Relaxed structures from a DFT study of Cr on Ru's site at the top of the slip by [001] on (110) in RuAl (Pm-3m)

They can include metastable forms and reference structures, such as a clean host or a free molecule. Learned potentials proposed many of the starting structures, and made any amorphous part.

A guest at one site (Al60CrRu59, net moment 6.1 μB), relaxed in r2SCAN with the slip held:
120
Lattice="0 8.4377 0 -8.9495 0 0 -1.4916 0 21.4073" pbc="T T T"
Al -7.461 -0.001 1.017
Al -4.475 0.001 1.015
Al -1.49 0 1.018
Ru -8.949 2.109 1.043
Ru -5.969 2.109 1.04
Ru -2.981 2.109 1.039
Al -7.461 4.219 1.017
Al -4.475 4.218 1.015
Al -1.49 4.219 1.018
Ru -8.95 6.328 1.036
Ru -5.965 6.328 1.038
Ru -2.984 6.328 1.038
Ru -5.967 0 3.117
Ru -2.983 0 3.118
Al -4.475 2.109 3.144
Ru -8.949 4.222 3.124
Ru -5.967 4.219 3.117
Ru -2.983 4.219 3.118
Ru -8.949 8.435 3.124
Al -7.463 2.109 3.158
Al -1.487 2.109 3.159
Al -7.458 6.328 3.153
Al -4.474 6.328 3.157
Al -1.492 6.328 3.153
Al -7.459 0.003 5.228
Al -1.489 0.002 5.228
Al -7.459 4.216 5.228
Al -4.475 4.226 5.22
Al -1.489 4.216 5.228
Al -4.475 8.431 5.22
Ru -8.95 2.109 5.274
Ru -5.957 2.109 5.25
Ru -2.993 2.109 5.252
Ru -8.95 6.328 5.261
Ru -5.973 6.328 5.26
Ru -2.976 6.328 5.261
Ru -5.964 4.222 7.329
Ru -2.984 4.223 7.327
Ru -5.964 8.434 7.329
Ru -2.984 8.434 7.327
Ru -8.949 0.028 7.37
Al -7.415 2.109 7.352
Al -4.475 2.109 7.383
Al -1.535 2.109 7.352
Ru -8.949 4.191 7.37
Al -7.466 6.328 7.387
Al -4.476 6.328 7.37
Al -1.484 6.328 7.387
Al -4.474 0.015 9.295
Al -4.474 4.204 9.295
Al -7.408 4.273 9.309
Al -1.542 4.273 9.308
Al -7.408 8.383 9.309
Al -1.542 8.384 9.308
Cr -8.949 2.109 9.608
Ru -5.993 2.109 9.613
Ru -2.957 2.109 9.613
Ru -8.95 6.328 9.618
Ru -5.929 6.328 9.62
Ru -3.021 6.328 9.618
Ru -4.475 -0.001 11.736
Ru -4.475 4.219 11.736
Ru -7.436 0.006 11.756
Ru -1.513 0.006 11.755
Ru -7.436 4.213 11.756
Ru -1.513 4.213 11.755
Al -8.951 2.109 12.124
Al -5.963 2.109 12.056
Al -2.986 2.109 12.056
Al -8.95 6.328 12.061
Al -5.966 6.328 12.066
Al -2.984 6.328 12.065
Ru -7.448 2.109 14.046
Ru -4.475 2.109 14.031
Ru -1.503 2.109 14.047
Al -8.949 4.223 13.959
Al -5.962 4.221 13.971
Al -2.986 4.221 13.971
Ru -7.46 6.328 14.034
Ru -4.475 6.328 14.033
Ru -1.492 6.328 14.033
Al -8.949 8.433 13.959
Al -5.962 8.435 13.971
Al -2.986 8.435 13.971
Ru -7.46 0.001 16.092
Ru -4.475 0 16.094
Ru -1.489 0 16.092
Al -8.95 2.109 16.143
Al -5.962 2.109 16.148
Al -2.987 2.109 16.147
Ru -7.46 4.218 16.092
Ru -4.475 4.219 16.094
Ru -1.489 4.218 16.092
Al -8.95 6.328 16.139
Al -5.967 6.328 16.139
Al -2.983 6.328 16.139
Al -8.95 -0.001 18.203
Al -5.967 0.001 18.203
Al -2.982 0 18.202
Ru -7.459 2.109 18.245
Ru -4.474 2.109 18.247
Ru -1.491 2.109 18.244
Al -8.95 4.22 18.203
Al -5.967 4.218 18.203
Al -2.982 4.219 18.202
Ru -7.458 6.328 18.24
Ru -4.475 6.328 18.241
Ru -1.492 6.328 18.24
Ru -7.459 0 20.32
Ru -4.474 0 20.32
Al -8.951 2.109 20.346
Al -5.967 2.109 20.347
Al -2.98 2.109 20.346
Ru -7.459 4.219 20.32
Ru -4.474 4.219 20.32
Ru -1.492 4.22 20.32
Al -8.949 6.328 20.342
Al -5.966 6.328 20.342
Al -2.983 6.328 20.342
Ru -1.492 8.437 20.32

A guest at one site (Al60CrRu59, net moment 0.2 μB), relaxed in r2SCAN with the slip held:
120
Lattice="0 8.4377 0 -8.9495 0 0 -1.4916 0 21.4073" pbc="T T T"
Al -7.461 -0.001 1.021
Al -4.475 0.001 1.018
Al -1.49 0 1.021
Ru -8.949 2.109 1.045
Ru -5.969 2.109 1.042
Ru -2.981 2.109 1.042
Al -7.461 4.219 1.021
Al -4.475 4.218 1.018
Al -1.49 4.219 1.021
Ru -8.95 6.328 1.038
Ru -5.965 6.328 1.04
Ru -2.984 6.328 1.04
Ru -5.967 0 3.12
Ru -2.983 0 3.121
Al -4.475 2.109 3.147
Ru -8.949 4.221 3.126
Ru -5.967 4.219 3.12
Ru -2.983 4.219 3.121
Ru -8.949 8.435 3.126
Al -7.462 2.109 3.161
Al -1.488 2.109 3.161
Al -7.458 6.328 3.155
Al -4.474 6.328 3.158
Al -1.492 6.328 3.155
Al -7.459 0.003 5.23
Al -1.49 0.003 5.229
Al -7.459 4.216 5.23
Al -4.475 4.226 5.223
Al -1.49 4.216 5.229
Al -4.475 8.431 5.223
Ru -8.95 2.109 5.274
Ru -5.956 2.109 5.255
Ru -2.995 2.109 5.256
Ru -8.95 6.328 5.264
Ru -5.973 6.328 5.261
Ru -2.977 6.328 5.263
Ru -5.963 4.22 7.332
Ru -2.985 4.221 7.33
Ru -5.963 8.437 7.332
Ru -2.985 8.435 7.33
Ru -8.949 0.027 7.37
Al -7.419 2.109 7.351
Al -4.475 2.109 7.396
Al -1.532 2.109 7.351
Ru -8.949 4.192 7.37
Al -7.464 6.328 7.386
Al -4.477 6.328 7.369
Al -1.485 6.328 7.387
Al -4.474 0.024 9.302
Al -4.474 4.194 9.302
Al -7.409 4.279 9.306
Al -1.54 4.279 9.305
Al -7.409 8.377 9.307
Al -1.541 8.377 9.305
Cr -8.949 2.11 9.616
Ru -6.022 2.109 9.617
Ru -2.929 2.109 9.618
Ru -8.949 6.328 9.615
Ru -5.923 6.328 9.618
Ru -3.028 6.328 9.616
Ru -4.474 4.224 11.747
Ru -4.474 8.432 11.747
Ru -7.447 0.014 11.754
Ru -1.502 0.014 11.753
Ru -7.447 4.205 11.754
Ru -1.501 4.205 11.753
Al -8.951 2.109 12.137
Al -5.96 2.109 12.06
Al -2.989 2.109 12.061
Al -8.95 6.328 12.056
Al -5.971 6.328 12.063
Al -2.979 6.328 12.061
Ru -4.475 2.11 14.035
Al -8.949 4.221 13.976
Al -5.961 4.222 13.978
Al -2.987 4.222 13.978
Ru -7.461 6.328 14.031
Ru -4.475 6.328 14.027
Ru -1.49 6.328 14.029
Al -8.949 8.436 13.976
Al -5.961 8.435 13.978
Al -2.987 8.435 13.978
Ru -7.446 2.11 14.051
Ru -1.505 2.11 14.051
Ru -4.475 -0.001 16.099
Ru -1.491 0 16.097
Al -8.949 2.109 16.147
Ru -7.458 4.22 16.098
Ru -4.475 4.22 16.099
Ru -1.491 4.22 16.097
Al -8.95 6.328 16.141
Al -5.965 6.328 16.138
Al -2.984 6.328 16.138
Ru -7.458 8.437 16.098
Al -5.962 2.11 16.153
Al -2.988 2.11 16.152
Al -5.967 0 18.207
Al -2.982 -0.001 18.206
Ru -7.459 2.109 18.249
Ru -1.491 2.109 18.248
Al -8.95 4.219 18.206
Al -5.967 4.218 18.207
Al -2.982 4.219 18.206
Ru -7.457 6.328 18.243
Ru -4.475 6.328 18.243
Ru -1.493 6.328 18.242
Al -8.95 8.437 18.206
Ru -4.474 2.109 18.251
Ru -7.459 0 20.323
Ru -4.474 0 20.324
Al -8.951 2.109 20.349
Al -2.98 2.109 20.349
Ru -7.459 4.219 20.323
Ru -4.474 4.219 20.324
Ru -1.492 4.22 20.323
Al -8.949 6.328 20.344
Al -5.966 6.328 20.345
Al -2.983 6.328 20.344
Ru -1.492 8.436 20.323
Al -5.967 2.109 20.35

A guest at one site (Al60CrRu59, net moment 1.3 μB), relaxed in r2SCAN with the slip held:
120
Lattice="0 8.4377 0 -8.9495 0 0 -1.4916 0 21.4073" pbc="T T T"
Al -7.464 0 1.006
Al -4.476 0 0.984
Al -1.487 0 1.006
Ru -8.949 2.113 1.04
Ru -5.966 2.11 1.039
Ru -2.983 2.11 1.039
Al -7.46 4.219 1.016
Al -4.475 4.219 1.02
Al -1.489 4.219 1.016
Ru -8.949 6.324 1.04
Ru -5.966 6.328 1.039
Ru -2.983 6.328 1.039
Ru -8.949 0 3.109
Ru -5.947 0 3.088
Ru -3.003 0 3.087
Ru -8.949 4.219 3.125
Ru -5.976 4.219 3.118
Ru -2.972 4.219 3.119
Al -7.461 2.107 3.165
Al -4.475 2.123 3.162
Al -1.489 2.107 3.164
Al -7.461 6.33 3.165
Al -4.475 6.314 3.162
Al -1.489 6.331 3.164
Al -7.406 0 5.144
Al -1.543 0 5.141
Al -4.474 0 5.213
Al -7.466 4.219 5.232
Al -4.475 4.219 5.216
Al -1.483 4.219 5.233
Ru -8.949 2.058 5.32
Ru -5.967 2.109 5.27
Ru -2.982 2.109 5.269
Ru -5.967 6.328 5.27
Ru -2.982 6.328 5.269
Ru -8.949 6.379 5.32
Cr -8.95 0 7.288
Ru -6.017 0 7.331
Ru -2.928 0 7.331
Ru -8.949 4.219 7.347
Ru -5.95 4.219 7.341
Ru -2.999 4.219 7.341
Al -4.475 2.099 7.386
Al -7.417 2.16 7.4
Al -1.533 2.162 7.399
Al -7.417 6.277 7.4
Al -4.475 6.339 7.386
Al -1.533 6.276 7.399
Al -7.417 0 9.344
Al -4.474 0 9.283
Al -1.531 0 9.346
Al -7.459 4.219 9.316
Al -4.475 4.219 9.312
Al -1.49 4.219 9.316
Ru -8.951 2.068 9.574
Ru -5.959 2.112 9.617
Ru -2.991 2.113 9.615
Ru -5.959 6.325 9.617
Ru -2.991 6.325 9.615
Ru -8.951 6.37 9.574
Ru -4.474 0 11.734
Ru -4.474 4.219 11.749
Ru -7.464 0 11.767
Ru -1.486 0 11.769
Ru -7.442 4.219 11.758
Ru -1.506 4.219 11.758
Al -8.949 2.119 12.038
Al -8.949 6.319 12.038
Al -5.963 2.106 12.059
Al -2.988 2.107 12.058
Al -5.963 6.331 12.059
Al -2.988 6.331 12.058
Al -8.948 0 13.98
Al -5.965 0 13.974
Al -2.985 0 13.974
Ru -7.46 2.11 14.02
Ru -4.475 2.109 14.026
Ru -1.49 2.11 14.02
Al -8.949 4.219 13.972
Al -5.964 4.219 13.979
Al -2.985 4.219 13.98
Ru -7.46 6.327 14.02
Ru -4.475 6.329 14.026
Ru -1.49 6.328 14.02
Ru -7.458 0 16.091
Ru -4.475 0 16.09
Ru -1.492 0 16.091
Al -8.949 2.109 16.131
Al -5.968 2.109 16.133
Al -2.982 2.11 16.133
Ru -7.458 4.219 16.092
Ru -4.475 4.219 16.094
Ru -1.49 4.219 16.091
Al -8.949 6.328 16.131
Al -5.968 6.328 16.133
Al -2.982 6.328 16.133
Al -8.951 0 18.195
Al -5.966 0 18.197
Al -2.982 0 18.196
Ru -7.459 2.11 18.238
Ru -4.474 2.11 18.238
Ru -1.492 2.11 18.238
Al -8.948 4.219 18.199
Al -5.967 4.219 18.201
Al -2.984 4.219 18.199
Ru -7.459 6.328 18.238
Ru -4.474 6.328 18.238
Ru -1.492 6.327 18.238
Ru -7.462 0 20.31
Ru -4.472 0 20.31
Ru -1.492 0 20.312
Al -8.95 2.11 20.344
Al -5.966 2.109 20.342
Al -2.982 2.11 20.343
Ru -7.458 4.219 20.318
Ru -4.475 4.219 20.319
Ru -1.492 4.219 20.314
Al -8.95 6.328 20.344
Al -5.966 6.328 20.342
Al -2.982 6.328 20.343

A guest at one site (Al60CrRu59, net moment 2 μB), relaxed in r2SCAN with the slip held:
120
Lattice="0 8.4377 0 -8.9495 0 0 -1.4916 0 21.4073" pbc="T T T"
Al -7.462 0.003 1.025
Al -1.488 0.002 1.025
Ru -8.95 2.109 1.029
Ru -5.948 2.109 1.018
Ru -3.001 2.109 1.017
Al -7.462 4.216 1.025
Al -4.475 4.229 1.018
Al -1.488 4.217 1.025
Ru -8.948 6.328 1.037
Ru -5.973 6.328 1.033
Ru -2.976 6.328 1.033
Al -4.475 8.428 1.018
Al -7.417 2.109 3.091
Al -1.533 2.109 3.091
Ru -5.964 4.22 3.12
Ru -2.985 4.22 3.119
Al -4.475 6.328 3.137
Ru -5.964 8.436 3.12
Ru -2.985 8.436 3.119
Ru -8.949 0.035 3.161
Al -4.475 2.109 3.171
Ru -8.949 4.184 3.161
Al -7.462 6.328 3.159
Al -1.488 6.328 3.159
Al -4.474 0.034 5.227
Al -4.474 4.184 5.227
Al -7.416 4.283 5.227
Al -1.533 4.284 5.227
Al -7.416 8.373 5.227
Al -1.533 8.372 5.227
Cr -8.95 2.109 5.281
Ru -6.041 2.109 5.27
Ru -2.908 2.109 5.27
Ru -8.949 6.328 5.271
Ru -5.929 6.328 5.267
Ru -3.02 6.328 5.268
Ru -5.966 -0.001 7.343
Ru -8.949 0.05 7.303
Ru -8.949 4.168 7.303
Ru -5.966 4.219 7.343
Ru -2.983 4.221 7.343
Ru -2.983 8.436 7.343
Al -4.474 2.109 7.372
Al -7.465 6.328 7.379
Al -4.476 6.328 7.408
Al -1.485 6.328 7.378
Al -7.413 2.109 7.464
Al -1.538 2.109 7.464
Al -7.464 0.001 9.305
Al -1.485 0.001 9.304
Al -7.464 4.218 9.305
Al -4.474 4.229 9.31
Al -1.485 4.218 9.304
Al -4.474 8.427 9.31
Ru -8.951 2.109 9.62
Ru -5.942 2.109 9.63
Ru -3.007 2.109 9.629
Ru -8.951 6.328 9.622
Ru -5.981 6.328 9.615
Ru -2.969 6.328 9.614
Ru -7.456 0 11.751
Ru -4.475 0.003 11.751
Ru -1.492 0 11.75
Ru -7.456 4.219 11.751
Ru -4.475 4.216 11.751
Ru -1.492 4.219 11.75
Al -8.95 2.109 12.06
Al -5.969 2.109 12.066
Al -2.982 2.109 12.065
Al -8.95 6.328 12.059
Al -5.964 6.328 12.057
Al -2.986 6.328 12.056
Al -5.966 0 13.977
Al -2.983 0 13.976
Ru -7.46 2.109 14.028
Ru -4.475 2.109 14.029
Ru -1.491 2.109 14.027
Al -8.949 4.22 13.975
Al -5.966 4.218 13.977
Al -2.983 4.219 13.976
Ru -7.457 6.328 14.024
Ru -4.475 6.328 14.026
Ru -1.493 6.328 14.023
Al -8.949 8.437 13.975
Ru -4.474 0 16.094
Al -8.951 2.109 16.135
Al -5.967 2.109 16.135
Al -2.982 2.109 16.134
Ru -7.458 4.22 16.094
Ru -4.474 4.219 16.094
Ru -1.491 4.22 16.093
Al -8.949 6.328 16.132
Al -5.966 6.328 16.136
Al -2.984 6.328 16.134
Ru -7.458 8.437 16.094
Ru -1.491 8.436 16.093
Al -8.951 0 18.203
Al -5.966 0 18.202
Al -2.981 0 18.202
Ru -7.461 2.109 18.235
Ru -4.472 2.109 18.235
Ru -1.492 2.109 18.239
Al -8.951 4.219 18.203
Al -5.966 4.218 18.202
Al -2.981 4.219 18.202
Ru -7.458 6.328 18.239
Ru -4.475 6.328 18.24
Ru -1.492 6.328 18.235
Al -8.952 2.109 20.339
Al -5.966 2.109 20.321
Al -2.981 2.109 20.339
Ru -7.459 4.22 20.319
Ru -4.474 4.22 20.319
Ru -1.492 4.222 20.321
Al -8.952 6.328 20.342
Al -5.967 6.328 20.343
Al -2.979 6.328 20.342
Ru -7.459 8.437 20.319
Ru -4.474 8.436 20.319
Ru -1.492 8.435 20.321

A guest at one site (Al60CrRu59, net moment 7.9 μB), relaxed in r2SCAN with the slip held:
120
Lattice="0 8.4377 0 -8.9495 0 0 -1.4916 0 21.4073" pbc="T T T"
Al -7.419 0 0.949
Al -1.533 0 0.948
Al -4.474 0 1.029
Ru -5.965 2.11 1.037
Ru -2.984 2.11 1.036
Al -7.464 4.219 1.021
Al -4.475 4.219 0.992
Al -1.486 4.219 1.021
Ru -5.965 6.328 1.037
Ru -2.984 6.327 1.036
Ru -8.949 2.07 1.075
Ru -8.949 6.367 1.074
Cr -8.951 0 3.118
Ru -6.039 0 3.121
Ru -2.908 0 3.123
Ru -8.949 4.219 3.123
Ru -5.927 4.219 3.119
Ru -3.024 4.218 3.12
Al -4.475 2.073 3.158
Al -7.417 2.174 3.158
Al -1.533 2.175 3.158
Al -7.417 6.264 3.158
Al -1.533 6.262 3.157
Al -4.474 6.364 3.158
Al -4.474 0 5.218
Ru -8.949 2.074 5.231
Al -7.457 4.219 5.223
Al -4.475 4.219 5.247
Al -1.491 4.218 5.222
Ru -8.95 6.363 5.231
Al -7.416 0 5.293
Al -1.533 0 5.296
Ru -5.965 2.11 5.27
Ru -2.985 2.111 5.27
Ru -5.965 6.328 5.27
Ru -2.985 6.327 5.27
Ru -8.948 0 7.35
Ru -8.95 4.219 7.336
Ru -5.97 4.219 7.344
Ru -2.979 4.219 7.343
Ru -5.954 0 7.36
Ru -2.995 0 7.361
Al -7.461 2.108 7.38
Al -4.475 2.114 7.388
Al -1.49 2.108 7.379
Al -7.461 6.329 7.379
Al -4.475 6.324 7.388
Al -1.49 6.33 7.379
Al -7.458 0 9.313
Al -4.474 0 9.329
Al -1.489 0 9.312
Al -7.46 4.219 9.304
Al -4.473 4.219 9.307
Al -1.49 4.219 9.303
Ru -8.951 2.114 9.612
Ru -5.969 2.112 9.617
Ru -2.981 2.111 9.616
Ru -8.951 6.324 9.612
Ru -5.969 6.326 9.617
Ru -2.981 6.326 9.617
Ru -1.491 0 11.75
Ru -7.456 4.219 11.746
Ru -4.476 4.219 11.749
Ru -1.49 4.219 11.744
Ru -7.457 0 11.75
Ru -4.475 0 11.763
Al -8.95 2.11 12.056
Al -5.967 2.109 12.058
Al -2.983 2.11 12.058
Al -8.95 6.328 12.056
Al -5.967 6.328 12.058
Al -2.983 6.327 12.058
Al -8.951 0 13.97
Al -5.967 0 13.974
Al -2.98 0 13.973
Ru -7.459 2.11 14.025
Ru -4.475 2.11 14.025
Ru -1.492 2.111 14.025
Al -8.948 4.219 13.969
Al -5.966 4.219 13.972
Al -2.984 4.219 13.97
Ru -7.459 6.327 14.025
Ru -4.475 6.328 14.025
Ru -1.492 6.326 14.025
Ru -7.461 0 16.086
Ru -4.473 0 16.087
Ru -1.491 0 16.09
Al -8.951 2.11 16.135
Al -5.966 2.109 16.134
Al -2.982 2.109 16.135
Ru -7.457 4.219 16.09
Ru -4.475 4.219 16.091
Ru -1.492 4.219 16.085
Al -8.951 6.327 16.135
Al -5.966 6.329 16.134
Al -2.982 6.328 16.135
Al -8.952 0 18.195
Al -5.966 0 18.177
Al -2.98 0 18.194
Ru -7.458 2.11 18.239
Ru -4.475 2.11 18.239
Ru -1.492 2.112 18.239
Al -8.952 4.219 18.196
Al -5.966 4.219 18.201
Al -2.98 4.219 18.197
Ru -7.458 6.328 18.239
Ru -4.475 6.327 18.239
Ru -1.492 6.325 18.239
Ru -7.44 0 20.296
Ru -4.494 0 20.295
Ru -1.492 0 20.307
Al -8.954 2.107 20.348
Al -5.966 2.12 20.343
Al -2.979 2.107 20.348
Ru -7.468 4.219 20.311
Ru -4.465 4.219 20.312
Ru -1.491 4.219 20.314
Al -8.953 6.331 20.348
Al -5.966 6.317 20.343
Al -2.979 6.33 20.348

A guest at one site (Al60CrRu59, net moment 7.2 μB), relaxed in r2SCAN with the slip held:
120
Lattice="0 8.4377 0 -8.9495 0 0 -1.4916 0 21.4073" pbc="T T T"
Al -4.475 0.033 1.015
Cr -8.949 2.109 1.042
Ru -6.037 2.11 1.036
Ru -2.912 2.109 1.036
Al -4.475 4.186 1.015
Al -7.419 4.282 1.014
Al -1.53 4.282 1.014
Ru -8.949 6.328 1.036
Ru -5.93 6.328 1.036
Ru -3.019 6.328 1.035
Al -7.419 8.375 1.014
Al -1.53 8.374 1.014
Ru -8.949 0.041 3.085
Al -4.475 2.11 3.143
Ru -8.949 4.178 3.085
Ru -5.966 4.22 3.122
Ru -2.984 4.22 3.121
Al -1.485 6.328 3.15
Ru -5.965 8.436 3.122
Ru -2.984 8.436 3.122
Al -7.417 2.109 3.224
Al -1.533 2.109 3.224
Al -7.465 6.328 3.15
Al -4.475 6.328 3.175
Al -7.461 0.004 5.221
Al -1.488 0.003 5.22
Al -7.461 4.215 5.22
Al -4.475 4.231 5.224
Al -1.488 4.215 5.221
Al -4.475 8.425 5.225
Ru -8.949 2.109 5.275
Ru -5.946 2.109 5.287
Ru -3.004 2.109 5.288
Ru -8.95 6.328 5.268
Ru -5.977 6.328 5.271
Ru -2.973 6.328 5.271
Ru -5.966 -0.001 7.337
Ru -2.982 0 7.336
Ru -8.949 4.223 7.336
Ru -5.966 4.219 7.336
Ru -2.982 4.219 7.336
Ru -8.949 8.433 7.336
Al -7.462 2.109 7.386
Al -4.476 2.109 7.41
Al -1.489 2.11 7.387
Al -7.46 6.328 7.387
Al -4.475 6.328 7.383
Al -1.491 6.328 7.387
Al -1.49 -0.001 9.302
Al -7.458 4.219 9.303
Al -4.474 4.22 9.304
Al -1.49 4.219 9.302
Al -7.458 8.437 9.303
Al -4.474 8.437 9.304
Ru -8.95 2.109 9.607
Ru -5.97 2.109 9.613
Ru -2.98 2.109 9.612
Ru -8.952 6.328 9.612
Ru -5.967 6.328 9.612
Ru -2.983 6.328 9.61
Ru -7.457 0 11.745
Ru -4.474 0 11.746
Ru -7.457 4.219 11.745
Ru -4.474 4.218 11.745
Ru -1.491 4.22 11.744
Ru -1.491 8.436 11.744
Al -8.953 2.109 12.049
Al -5.967 2.109 12.052
Al -2.982 2.109 12.051
Al -8.949 6.328 12.052
Al -5.967 6.328 12.052
Al -2.985 6.328 12.051
Al -8.95 0 13.971
Al -5.966 0.001 13.97
Al -2.982 0 13.972
Ru -7.461 2.109 14.015
Ru -4.474 2.109 14.015
Ru -1.492 2.109 14.018
Al -8.95 4.219 13.971
Al -5.966 4.218 13.97
Al -2.982 4.219 13.972
Ru -7.458 6.328 14.019
Ru -4.476 6.328 14.018
Ru -1.492 6.328 14.015
Ru -7.458 -0.001 16.089
Al -8.952 2.109 16.124
Al -5.966 2.109 16.107
Al -2.981 2.11 16.124
Ru -7.458 4.219 16.089
Ru -4.474 4.22 16.089
Ru -1.491 4.221 16.09
Al -8.952 6.328 16.126
Al -5.966 6.328 16.13
Al -2.981 6.328 16.125
Ru -4.474 8.437 16.089
Ru -1.491 8.436 16.089
Al -8.953 0.002 18.204
Al -2.979 0.002 18.205
Ru -7.439 2.109 18.213
Ru -4.494 2.109 18.213
Ru -1.492 2.109 18.223
Al -8.953 4.216 18.205
Al -5.967 4.23 18.2
Al -2.979 4.216 18.205
Ru -7.467 6.328 18.227
Ru -4.467 6.328 18.228
Ru -1.492 6.328 18.227
Al -5.966 8.427 18.2
Ru -7.457 -0.001 20.315
Al -8.912 2.109 20.273
Al -3.021 2.11 20.273
Ru -7.457 4.22 20.315
Ru -4.476 4.22 20.314
Al -8.955 6.328 20.338
Al -5.967 6.328 20.317
Al -2.977 6.328 20.338
Ru -4.476 8.437 20.315
Ru -1.492 0.035 20.353
Al -5.966 2.109 20.351
Ru -1.492 4.184 20.353
